Relaxed structures from a DFT study of an O vacancy near the interface of amorphous Al2O3 on amorphous InGaZn4O7

They can include metastable forms and reference structures, such as a clean host or a free molecule. Learned potentials proposed many of the starting structures, and made any amorphous part.

A reaction's end (Al52Ga11HIn11O154Zn44, charge +1), relaxed in HSE06:
273
Lattice="11 0 0 0 11 0 0 0 25.5228" pbc="T T T"
Al 3.608 1.326 0.011
Zn 3.562 4.392 0.041
O 5.567 3.973 0.147
Zn 0.548 1.339 0.193
Al 10.634 4.595 0.315
Zn 2.244 6.93 0.296
O 8.505 7.634 0.27
Zn 5.053 8.608 0.343
Zn 10.505 7.897 0.42
Ga 6.645 0.476 0.484
In 7.336 5.698 0.504
O 6.987 9.698 0.558
O 3.17 8.802 0.744
Zn 8.605 2.31 1.377
O 2.942 5.601 1.423
O 5.978 7.144 1.41
O 3.966 1.846 1.668
O 10.418 1.589 1.83
O 7.754 4.068 2.003
O 6.88 1.383 2.075
O 10.757 4.531 2.128
O 0.786 7.602 2.111
In 7.702 8.451 2.112
In 5.69 3.178 2.276
Zn 4.401 6.513 2.393
Zn 1.316 5.731 2.584
Zn 2.313 8.9 2.574
Zn 10.746 10.926 2.827
O 9.497 9.439 2.903
O 1.683 10.696 2.937
Ga 3.052 0.945 3.027
Zn 0.345 2.784 3.152
O 8.53 6.832 3.228
O 4.777 4.826 3.279
In 8.995 4.727 3.596
Zn 10.478 7.802 3.587
O 3.718 7.913 3.6
O 6.913 9.608 3.619
O 4.402 0.008 3.832
Zn 6.321 0.642 3.835
O 2.178 2.441 3.768
O 5.581 2.513 4.351
Zn 5.208 8.972 4.399
O 1.904 5.458 4.459
Ga 8.627 10.031 4.565
O 10.239 3.354 4.695
In 3.366 3.863 4.661
O 10.278 0.142 4.812
Zn 5.686 5.648 4.797
O 0.855 8.363 4.919
O 7.529 4.956 5.118
Ga 8.079 6.929 5.117
Zn 2.553 7.322 5.09
O 9.972 6.23 5.218
O 7.677 0.425 5.36
O 6.272 7.349 5.39
Zn 0.933 10.287 5.419
Zn 4.292 0.506 5.708
O 8.86 8.566 5.687
In 0.371 4.813 5.818
Zn 9.447 1.551 5.942
O 4.633 4.591 6.083
O 2.446 0.251 6.203
In 6.474 3.216 6.164
O 5.063 9.724 6.204
O 1.834 3.606 6.702
In 10.654 7.913 6.673
O 3.266 7.701 6.845
Zn 6.635 10.779 6.901
O 5.413 1.452 7.02
Zn 1.574 1.675 7.073
O 8.22 2.48 7.143
Zn 5.405 8.082 7.164
O 0.761 9.507 7.418
Zn 2.889 9.594 7.404
O 0.552 6.158 7.532
O 10.743 1.503 7.601
Zn 4.696 5.126 7.949
H 9.23 7.604 8.038
O 6.245 4.013 8.204
Zn 2.327 6.835 8.271
O 6.788 9.652 8.449
Zn 9.732 2.892 8.541
O 5.677 6.746 8.517
Zn 4.279 1.203 8.581
Ga 2.016 3.859 8.563
Zn 0.115 10.851 8.652
Zn 7.024 2.335 8.774
O 2.616 2.148 8.91
O 3.873 10.326 8.92
Zn 7.217 5.531 9.039
O 3.154 5.159 9.124
Zn 10.416 5.697 9.153
O 8.854 4.566 9.284
In 8.372 8.665 9.293
O 0.467 3.975 9.515
O 9.602 10.243 9.752
O 5.736 1.413 9.946
O 2.413 7.763 9.904
O 8.602 2.106 10.079
Zn 5.736 10.285 10.088
O 1.23 0.006 10.267
O 7.585 7.101 10.41
O 10.538 7.128 10.407
Zn 5.557 7.341 10.377
In 2.895 9.656 10.691
Ga 8.638 0.45 10.87
In 2.19 1.73 10.999
Ga 8.474 3.692 11.135
Zn 3.524 5.141 11.231
Ga 1.181 7.307 11.161
O 4.814 8.889 11.244
O 6.65 3.954 11.301
O 7.298 10.324 11.293
Ga 5.454 2.51 11.387
O 3.757 3.22 11.511
Zn 0.492 4.407 11.492
Zn 10.86 10.052 11.46
O 3.538 0.352 11.812
O 9.653 4.923 11.849
Zn 9.023 6.983 11.773
O 4.996 6.187 11.922
O 1.783 5.788 12.1
O 1.268 8.88 12.096
O 9.835 0.487 12.234
O 0.795 2.659 12.227
O 9.449 8.691 12.672
Zn 6.494 5.323 12.778
O 8.463 2.648 12.884
Zn 4.758 7.879 12.981
Zn 7.782 9.609 13.034
O 5.681 1.643 13.105
Ga 10.213 2.038 13.199
Al 4.173 0.544 13.412
O 8.031 6.26 13.598
Zn 0.051 8.597 13.725
Zn 9.693 5.309 13.814
O 3.045 7.545 13.9
Ga 7.13 2.433 14.125
Zn 4.33 3.277 14.071
Al 2.053 6.08 14.069
O 6.375 8.343 14.095
Zn 1.624 2.648 14.192
O 0.254 6.671 14.243
O 3.257 1.659 14.305
O 6.195 4.082 14.326
O 2.735 4.423 14.258
O 4.256 9.99 14.327
O 10.499 3.724 14.404
O 0.216 1.266 14.482
O 7.223 10.66 14.603
O 1.262 9.643 14.875
Al 7.583 7.324 14.974
Al 2.881 8.938 14.956
Al 5.812 9.767 15.25
Al 0.371 0 15.599
O 7.806 1.894 15.771
O 9.056 7.812 15.849
Al 8.132 0.186 15.988
O 4.346 5.686 16.009
O 1.846 6.023 16.009
O 9.713 10.414 15.966
Al 10.758 3.759 16.119
Al 5.897 4.779 16.057
Al 0.202 6.71 16.071
O 4.605 3.247 16.162
Al 2.979 4.422 16.159
O 6.809 6.377 16.211
O 1.494 3.253 16.269
O 5.336 0.159 16.552
O 10.117 5.411 16.586
O 3.195 8.423 16.6
O 6.39 8.902 16.689
O 7.395 4.156 16.974
Al 9.727 8.957 16.976
O 0.887 0.535 17.109
Al 4.837 1.777 17.107
O 0.332 8.193 17.075
O 9.843 2.869 17.256
Al 3.49 6.494 17.39
Al 1.609 1.998 17.548
Al 7.952 2.534 17.534
Al 8.556 5.357 17.536
O 7.733 0.02 17.73
Al 6.412 7.452 17.778
Al 1.923 8.654 17.829
O 3.28 1.524 17.934
O 3.068 4.722 17.934
Al 6.081 10.243 17.968
O 6.159 2.333 18.209
O 5.006 6.565 18.421
O 7.767 6.584 18.55
O 2.398 7.189 18.617
O 9.468 9.429 18.671
O 1.083 2.939 18.937
O 2.213 10.027 18.851
O 8.776 1.897 19.1
Al 10.185 3.066 19.107
O 9.163 4.572 19.095
O 5.973 8.817 19.06
Al 8.929 0.136 19.242
O 5.076 0.119 19.319
Al 3.317 0.339 19.25
Al 2.495 4.183 19.479
Al 5.717 3.089 19.72
O 6.427 4.686 20.049
O 3.916 3.091 20.091
O 1.118 5.28 20.069
Al 8.164 5.62 20.132
Al 5.169 5.928 20.055
Al 9.986 8.51 20.068
O 0.711 8.405 20.157
O 10.662 0.236 20.268
Al 2.001 6.949 20.319
Al 1.173 10.136 20.421
O 9.297 7.006 20.454
Al 5.016 8.644 20.538
O 3.553 5.567 20.623
O 7.748 10.795 20.563
Al 6.093 0.33 20.847
O 2.435 0.418 20.796
O 10.511 3.008 20.95
O 3.292 8.327 20.959
O 5.868 2.049 21.143
O 5.834 7.16 21.163
Al 0.559 4.335 21.415
O 5.287 9.971 21.65
Al 10.733 1.405 21.674
O 9.505 9.174 21.662
Al 4.205 2.602 21.822
O 2.172 3.745 22.044
O 8.373 5.523 21.996
O 1.811 6.623 22.122
Al 9.01 7.273 22.179
Al 8.383 10.459 22.239
O 0.931 10.069 22.369
O 9.232 1.087 22.54
Al 3.258 5.326 22.484
Al 2.327 0.31 22.59
Al 2.952 8.059 22.721
O 3.936 1.136 22.787
O 4.669 4.05 22.783
O 1.05 1.615 22.945
O 6.823 0.302 22.992
O 10.78 4.789 22.96
Al 5.939 7.221 23.028
O 7.622 7.886 23.026
O 4.183 6.819 23.137
Al 8.95 4.555 23.303
O 10.408 7.469 23.272
O 7.539 3.353 23.361
Al 10.593 9.287 23.362
Al 5.053 10.548 23.371
Al 7.885 1.637 23.529
O 3.247 9.824 23.471
Al 0.796 6.342 23.633
Al 1.633 3.267 23.776
Al 6.01 4.176 23.909
O 8.933 9.893 23.916
O 2.268 5.092 24.082
O 6.478 5.843 24.091
O 5.742 8.838 24.078
O 1.905 7.86 24.186
Al 7.683 8.822 24.57
O 3.016 2.743 24.77
Al 2.093 9.554 24.976
O 5.043 0.388 25.075
O 0.388 3.177 25.121
O 9.027 4.737 25.086
O 0.273 9.514 25.076
O 8.004 1.466 25.252
O 2.157 0.311 25.449
O 0.323 6.146 25.411

A reaction's end (Al52Ga11HIn11O154Zn44, charge +1), relaxed in HSE06:
273
Lattice="11 0 0 0 11 0 0 0 25.5228" pbc="T T T"
O 5.539 3.964 0.132
Zn 3.537 4.372 0.052
Zn 0.537 1.334 0.196
Zn 2.274 6.897 0.225
Al 10.621 4.594 0.302
O 8.493 7.615 0.278
Zn 5.06 8.61 0.348
Zn 10.507 7.894 0.437
Ga 6.632 0.456 0.478
In 7.315 5.68 0.485
O 6.971 9.676 0.555
O 3.166 8.784 0.713
Zn 8.576 2.306 1.359
O 2.904 5.601 1.413
O 5.969 7.123 1.431
O 3.931 1.835 1.644
O 10.392 1.605 1.816
O 7.713 4.069 1.973
O 6.848 1.386 2.055
O 10.726 4.536 2.112
O 0.743 7.63 2.13
In 7.693 8.414 2.118
In 5.641 3.172 2.262
Zn 4.355 6.519 2.395
Zn 2.295 8.91 2.526
Zn 1.267 5.762 2.567
O 1.653 10.701 2.837
Zn 10.73 10.953 2.836
O 9.444 9.491 2.865
Ga 3.012 0.943 3.007
Zn 0.324 2.808 3.133
O 4.696 4.811 3.251
O 8.643 6.826 3.295
In 8.943 4.695 3.578
O 3.647 7.909 3.602
Zn 10.44 7.902 3.597
O 6.855 9.6 3.568
Zn 6.252 0.645 3.801
O 2.14 2.435 3.751
O 4.348 10.982 3.811
O 5.495 2.503 4.316
Zn 5.162 8.975 4.354
O 1.818 5.459 4.458
Ga 8.556 10.055 4.523
O 10.214 3.374 4.675
In 3.305 3.859 4.667
Zn 5.641 5.606 4.747
O 10.247 0.14 4.811
O 7.44 4.862 5.033
O 0.706 8.298 5.027
Zn 2.442 7.334 5.085
Ga 8.056 6.911 5.162
O 7.626 0.47 5.29
O 6.237 7.3 5.331
Zn 0.812 10.227 5.535
O 9.761 6.163 5.613
O 8.776 8.604 5.633
Zn 4.24 0.462 5.697
In 0.314 4.83 5.85
Zn 9.418 1.551 5.913
In 6.441 3.189 6.124
O 4.591 4.584 6.075
O 2.389 0.224 6.178
O 5.104 9.714 6.173
O 1.795 3.598 6.695
O 3.235 7.718 6.816
In 10.474 7.895 6.85
Zn 6.622 10.819 6.876
O 5.36 1.465 6.967
Zn 5.286 8.011 7.038
Zn 1.561 1.663 7.072
O 8.191 2.442 7.13
Zn 2.82 9.601 7.422
O 0.759 9.491 7.489
O 10.728 1.479 7.603
O 0.623 6.136 7.593
Zn 4.727 5.128 7.933
O 6.289 4.045 8.167
Zn 2.361 6.84 8.279
Zn 9.695 2.84 8.518
Ga 2.036 3.871 8.545
O 5.69 6.786 8.455
O 6.916 9.892 8.513
Zn 4.285 1.197 8.557
Zn 0.071 10.85 8.694
Zn 7.024 2.351 8.772
In 8.471 8.603 8.807
O 2.627 2.157 8.895
O 3.884 10.325 8.87
Zn 7.274 5.575 8.954
O 3.193 5.158 9.124
Zn 10.457 5.592 9.094
O 8.879 4.542 9.264
O 0.526 3.96 9.566
O 9.61 10.153 9.834
O 5.72 1.451 9.915
O 2.471 7.783 9.919
H 10.695 7.895 9.858
O 8.622 2.098 10.088
Zn 5.846 10.322 10.125
O 1.258 0.024 10.275
O 7.667 7.172 10.257
Zn 5.649 7.397 10.322
O 10.73 7.097 10.403
In 2.958 9.708 10.649
Ga 8.649 0.417 10.867
In 2.217 1.759 10.985
Ga 8.502 3.704 11.126
Zn 3.617 5.123 11.187
O 4.864 8.913 11.214
O 6.675 3.947 11.305
Ga 1.411 7.301 11.295
Ga 5.484 2.495 11.392
O 3.789 3.223 11.527
Zn 0.517 4.392 11.522
Zn 10.909 10.105 11.488
O 7.199 10.586 11.497
O 3.571 0.38 11.803
O 9.679 5.008 11.787
Zn 8.882 7.055 11.761
O 5.049 6.223 11.869
O 1.851 5.741 12.132
O 1.296 8.905 12.115
O 0.822 2.65 12.246
O 9.849 0.499 12.252
O 9.448 8.683 12.666
Zn 6.489 5.309 12.773
O 8.501 2.713 12.896
Zn 4.794 7.902 12.95
O 5.684 1.681 13.135
Zn 7.813 9.662 13.055
Ga 10.229 2.046 13.207
Al 4.194 0.545 13.412
O 8.034 6.271 13.57
Zn 0.035 8.596 13.736
Zn 9.716 5.338 13.77
O 3.064 7.543 13.874
Ga 7.157 2.455 14.124
Zn 4.347 3.255 14.069
Al 2.096 6.065 14.112
O 6.386 8.349 14.091
Zn 1.642 2.639 14.204
O 0.289 6.676 14.237
O 3.261 1.636 14.319
O 6.211 4.097 14.331
O 2.762 4.406 14.279
O 4.269 9.984 14.311
O 10.534 3.766 14.388
O 0.202 1.296 14.523
O 7.226 10.663 14.633
Al 2.886 8.942 14.933
O 1.264 9.653 14.858
Al 7.589 7.328 14.962
Al 5.817 9.764 15.255
Al 0.376 0.001 15.604
O 7.822 1.902 15.769
O 9.072 7.814 15.824
Al 8.142 0.194 15.999
O 4.354 5.68 16.011
O 1.863 6.021 16.017
O 9.719 10.414 15.966
Al 10.77 3.766 16.108
Al 5.91 4.784 16.054
Al 0.215 6.71 16.067
O 4.615 3.238 16.162
Al 3.006 4.394 16.172
O 6.82 6.379 16.2
O 1.503 3.248 16.276
O 5.33 0.149 16.556
O 10.129 5.418 16.586
O 3.194 8.426 16.579
O 6.394 8.896 16.691
O 7.401 4.16 16.973
Al 9.73 8.953 16.969
O 0.894 0.523 17.118
Al 4.841 1.768 17.108
O 0.338 8.197 17.061
O 9.851 2.879 17.247
Al 3.487 6.484 17.386
Al 7.958 2.542 17.532
Al 8.566 5.358 17.531
Al 1.611 1.991 17.552
O 7.733 0.017 17.732
Al 6.413 7.449 17.775
Al 1.932 8.659 17.814
O 3.283 1.521 17.934
O 3.078 4.713 17.939
Al 6.083 10.238 17.971
O 6.165 2.33 18.205
O 5.005 6.563 18.415
O 7.77 6.582 18.542
O 2.395 7.189 18.603
O 9.466 9.42 18.663
O 2.22 10.02 18.85
O 1.085 2.932 18.941
O 8.784 1.893 19.086
Al 10.189 3.065 19.1
O 9.162 4.567 19.089
O 5.973 8.811 19.058
Al 8.93 0.132 19.238
O 5.078 0.117 19.32
Al 3.319 0.335 19.253
Al 2.496 4.177 19.485
Al 5.716 3.081 19.716
O 6.423 4.68 20.038
Al 5.162 5.919 20.048
O 3.914 3.078 20.089
O 1.108 5.277 20.051
Al 8.157 5.613 20.124
O 0.705 8.401 20.15
Al 9.981 8.502 20.063
O 10.657 0.231 20.262
Al 1.989 6.945 20.304
O 9.295 6.997 20.448
Al 1.169 10.132 20.416
Al 5.01 8.634 20.53
O 3.544 5.556 20.611
O 7.746 10.791 20.556
O 2.43 0.411 20.795
Al 6.093 0.322 20.854
O 10.5 3.007 20.943
O 3.285 8.315 20.943
O 5.87 2.043 21.141
O 5.826 7.15 21.157
Al 0.545 4.34 21.403
O 5.28 9.957 21.642
Al 10.724 1.404 21.665
O 9.493 9.166 21.654
Al 4.208 2.588 21.817
O 2.154 3.751 22.034
O 8.358 5.515 21.985
O 1.798 6.613 22.106
Al 8.997 7.266 22.171
Al 8.378 10.453 22.233
O 0.919 10.064 22.366
O 9.223 1.083 22.534
Al 3.243 5.319 22.474
Al 2.316 0.306 22.59
Al 2.941 8.053 22.702
O 3.93 1.127 22.783
O 4.655 4.043 22.769
O 1.04 1.616 22.929
O 10.765 4.788 22.949
O 6.812 0.293 22.973
Al 5.926 7.214 23.022
O 7.613 7.869 23.027
O 4.168 6.813 23.126
Al 8.935 4.546 23.291
O 10.393 7.463 23.261
O 7.522 3.345 23.354
Al 10.583 9.278 23.36
Al 5.042 10.529 23.363
Al 7.87 1.629 23.518
O 3.241 9.811 23.452
Al 0.775 6.338 23.617
Al 1.619 3.262 23.763
Al 5.989 4.165 23.899
O 8.92 9.883 23.91
O 2.257 5.095 24.076
O 6.457 5.833 24.083
O 5.732 8.825 24.07
O 1.884 7.859 24.158
Al 7.676 8.808 24.569
O 3.007 2.739 24.747
Al 2.08 9.545 24.955
O 5.03 0.37 25.064
O 0.382 3.176 25.113
O 9.015 4.729 25.07
O 0.26 9.502 25.071
O 7.985 1.448 25.239
O 2.14 0.308 25.392
O 0.315 6.147 25.404
Al 3.594 1.316 25.506
